Relaxed structures: P42/nmc HfO2(001) on F-43m GaAs(100)

5 cells of HfO2(001) on 4 of GaAs(100), with [120] along [01-1]; the film is strained by +0.2% and +0.2% in the plane and +0.1% along its normal. The learned potential PET-MAD placed the film on the substrate, for up to three pairs of terminations. DFT then relaxed up to 6 Å on each side of the interface, with the rest of the substrate held and the rest of the film rigid, and the same atoms of each slab alone.

The strained slab of P42/nmc HfO2(001) alone (35 Hf and 70 O atoms), relaxed in r2SCAN+rVV10:
105
Lattice="0 7.9899 0 -7.9899 0 0 0 0 30.72" pbc="T T F"
O -5.371 0.607 6.601
O -0.577 2.205 6.602
O -3.773 3.803 6.601
O -6.968 5.401 6.602
O -2.175 6.999 6.601
Hf -6.997 1.421 7.527
Hf -2.203 3.019 7.526
Hf -5.399 4.616 7.527
Hf -0.605 6.215 7.527
Hf -3.801 7.813 7.527
O -2.881 1.361 8.441
O -6.077 2.958 8.441
O -1.283 4.556 8.441
O -4.479 6.154 8.441
O -7.675 7.752 8.442
O -5.153 0.499 9.239
O -0.359 2.098 9.238
O -3.555 3.695 9.239
O -6.751 5.293 9.238
O -1.957 6.891 9.239
Hf -0.994 0.413 10.197
Hf -4.19 2.011 10.197
Hf -7.386 3.61 10.197
Hf -2.592 5.207 10.197
Hf -5.788 6.805 10.197
O -2.595 1.249 11.184
O -5.791 2.847 11.184
O -0.998 4.445 11.184
O -4.193 6.043 11.184
O -7.389 7.641 11.184
O -4.983 0.446 11.79
O -0.189 2.045 11.79
O -3.385 3.643 11.79
O -6.581 5.24 11.79
O -1.787 6.839 11.79
Hf -6.6 1.207 12.795
Hf -1.806 2.805 12.795
Hf -5.002 4.403 12.795
Hf -0.208 6.001 12.795
Hf -3.404 7.599 12.795
O -2.603 1.206 13.83
O -5.799 2.804 13.83
O -1.005 4.402 13.83
O -4.201 6 13.83
O -7.397 7.598 13.83
O -4.999 0.408 14.34
O -0.205 2.006 14.34
O -3.401 3.603 14.34
O -6.597 5.201 14.34
O -1.803 6.799 14.34
Hf -1.006 0.409 15.374
Hf -4.202 2.007 15.374
Hf -7.398 3.605 15.374
Hf -2.604 5.203 15.374
Hf -5.8 6.801 15.374
O -2.605 1.206 16.408
O -5.801 2.804 16.408
O -1.007 4.401 16.408
O -4.203 5.999 16.408
O -7.399 7.597 16.408
O -5.002 0.408 16.918
O -0.208 2.006 16.918
O -3.404 3.604 16.918
O -6.6 5.202 16.918
O -1.806 6.8 16.918
Hf -6.6 1.207 17.951
Hf -1.806 2.805 17.951
Hf -5.002 4.403 17.951
Hf -0.208 6.001 17.951
Hf -3.404 7.599 17.951
O -2.599 1.204 18.959
O -5.795 2.802 18.959
O -1.001 4.4 18.959
O -4.197 5.998 18.959
O -7.393 7.596 18.959
O -4.998 0.404 19.564
O -0.204 2.002 19.564
O -3.4 3.6 19.564
O -6.596 5.198 19.564
O -1.802 6.796 19.564
Hf -1.008 0.41 20.559
Hf -4.204 2.008 20.559
Hf -7.4 3.606 20.559
Hf -2.606 5.204 20.559
Hf -5.802 6.802 20.559
O -2.618 1.182 21.528
O -5.814 2.78 21.528
O -1.02 4.378 21.528
O -4.216 5.976 21.528
O -7.412 7.574 21.528
O -5.017 0.375 22.267
O -0.223 1.973 22.267
O -3.419 3.571 22.267
O -6.615 5.169 22.267
O -1.821 6.767 22.267
Hf -6.613 1.18 23.195
Hf -1.82 2.778 23.195
Hf -5.016 4.376 23.195
Hf -0.222 5.974 23.195
Hf -3.418 7.572 23.195
O -2.623 1.18 24.135
O -5.819 2.778 24.135
O -1.025 4.376 24.135
O -4.221 5.974 24.135
O -7.417 7.572 24.135

The interface (32 As, 32 Ga, 35 Hf and 70 O atoms), relaxed in r2SCAN+rVV10:
169
Lattice="0 7.9899 0 -7.9899 0 0 0 0 56" pbc="T T F"
As -3.993 1.977 7.19
As -7.988 5.972 7.19
Ga -5.493 1.994 8.975
Ga -2.501 1.994 8.982
Ga -6.496 5.989 8.982
Ga -1.498 5.989 8.975
As -5.992 3.991 10.303
As -1.999 3.994 10.301
As -5.993 7.989 10.301
As -1.997 7.986 10.303
Ga 0 0.022 11.735
Ga -3.995 4.017 11.735
Ga -0.001 3.974 11.733
Ga -3.996 7.969 11.733
As -3.995 1.998 13.149
As 0 1.998 13.149
As -3.995 5.992 13.149
As 0 5.992 13.149
Ga -5.992 1.998 14.562
Ga -1.998 1.998 14.562
Ga -5.992 5.992 14.562
Ga -1.998 5.992 14.562
As -5.992 0 15.974
As -1.998 0 15.974
As -5.992 3.995 15.974
As -1.998 3.995 15.974
Ga -3.995 0 17.386
Ga 0 0 17.386
Ga -3.995 3.995 17.386
Ga 0 3.995 17.386
As -3.995 1.998 18.799
As 0 1.998 18.799
As -3.995 5.992 18.799
As 0 5.992 18.799
Ga -5.992 1.998 20.211
Ga -1.998 1.998 20.211
Ga -5.992 5.992 20.211
Ga -1.998 5.992 20.211
As -5.992 0 21.624
As -1.998 0 21.624
As -5.992 3.995 21.624
As -1.998 3.995 21.624
Ga -3.995 0 23.036
Ga 0 0 23.036
Ga -3.995 3.995 23.036
Ga 0 3.995 23.036
As -7.955 1.992 24.449
As -4.054 5.993 24.417
As -4 1.996 24.467
As -7.973 6.012 24.479
Ga -1.967 1.975 25.845
Ga -2.058 6.098 25.777
Ga -5.987 1.876 25.932
Ga -5.98 6.064 25.942
As -2.115 4.1 27.151
As -5.916 3.967 27.306
As -2.099 0.013 27.363
As -5.586 7.943 27.45
Ga -7.817 0.229 28.131
Ga -0.083 3.693 28.323
Ga -3.958 3.718 28.825
Ga -2.831 1.589 29.379
As -0.412 1.852 29.811
As -3.597 5.938 29.789
O -3.097 0.92 31.219
O -5.93 2.774 31.272
O -4.747 5.832 31.316
O -7.807 7.228 31.29
O -1.124 4.311 31.37
Hf -1.314 0.214 32.156
Hf -7.639 3.3 32.197
Hf -2.802 5.009 32.172
Hf -4.569 1.85 32.319
Hf -6.267 6.588 32.36
O -3.76 3.483 33.145
O -2.253 6.687 33.107
O -5.481 0.263 33.165
O -0.57 1.791 33.188
O -6.986 4.945 33.27
O -3.017 1.06 33.85
O -6.12 2.595 33.887
O -1.444 4.25 33.914
O -4.642 5.877 33.908
O -7.798 7.381 33.888
Hf -2.091 2.577 34.849
Hf -5.264 4.204 34.84
Hf -3.654 7.372 34.841
Hf -6.872 0.959 34.874
Hf -0.466 5.713 34.887
O -2.073 6.576 35.843
O -5.267 0.167 35.851
O -0.495 1.786 35.853
O -3.686 3.372 35.857
O -6.86 4.962 35.899
O -2.869 0.97 36.435
O -6.082 2.537 36.447
O -1.263 4.183 36.449
O -4.46 5.761 36.448
O -7.654 7.378 36.445
Hf -1.273 0.166 37.455
Hf -4.469 1.764 37.455
Hf -7.664 3.362 37.455
Hf -2.87 4.96 37.455
Hf -6.067 6.558 37.455
O -5.266 0.165 38.489
O -0.471 1.763 38.489
O -3.668 3.361 38.489
O -6.863 4.959 38.489
O -2.07 6.557 38.489
O -2.868 0.964 38.999
O -6.064 2.562 38.999
O -1.27 4.16 38.999
O -4.466 5.758 38.999
O -7.662 7.356 38.999
Hf -6.864 0.966 40.033
Hf -2.07 2.564 40.033
Hf -5.266 4.162 40.033
Hf -0.472 5.76 40.033
Hf -3.668 7.358 40.033
O -5.268 0.164 41.068
O -0.474 1.762 41.068
O -3.67 3.36 41.068
O -6.865 4.958 41.068
O -2.071 6.556 41.068
O -2.87 0.965 41.577
O -6.066 2.563 41.577
O -1.272 4.16 41.577
O -4.468 5.758 41.577
O -7.664 7.356 41.577
Hf -1.273 0.166 42.611
Hf -4.469 1.764 42.611
Hf -7.664 3.362 42.611
Hf -2.87 4.96 42.611
Hf -6.067 6.558 42.611
O -5.261 0.163 43.618
O -0.468 1.761 43.618
O -3.664 3.359 43.618
O -6.86 4.957 43.618
O -2.066 6.555 43.618
O -2.866 0.961 44.224
O -6.062 2.559 44.224
O -1.268 4.157 44.224
O -4.464 5.755 44.224
O -7.66 7.353 44.224
Hf -6.866 0.967 45.218
Hf -2.073 2.565 45.218
Hf -5.269 4.163 45.218
Hf -0.475 5.761 45.218
Hf -3.671 7.359 45.218
O -5.281 0.141 46.188
O -0.487 1.739 46.188
O -3.683 3.337 46.188
O -6.879 4.935 46.188
O -2.085 6.533 46.188
O -2.886 0.932 46.926
O -6.082 2.53 46.926
O -1.288 4.128 46.926
O -4.484 5.726 46.926
O -7.68 7.324 46.926
Hf -1.286 0.139 47.854
Hf -4.482 1.737 47.854
Hf -7.678 3.335 47.854
Hf -2.884 4.933 47.854
Hf -6.08 6.531 47.854
O -5.285 0.139 48.794
O -0.491 1.737 48.794
O -3.687 3.335 48.794
O -6.883 4.933 48.794
O -2.089 6.531 48.794
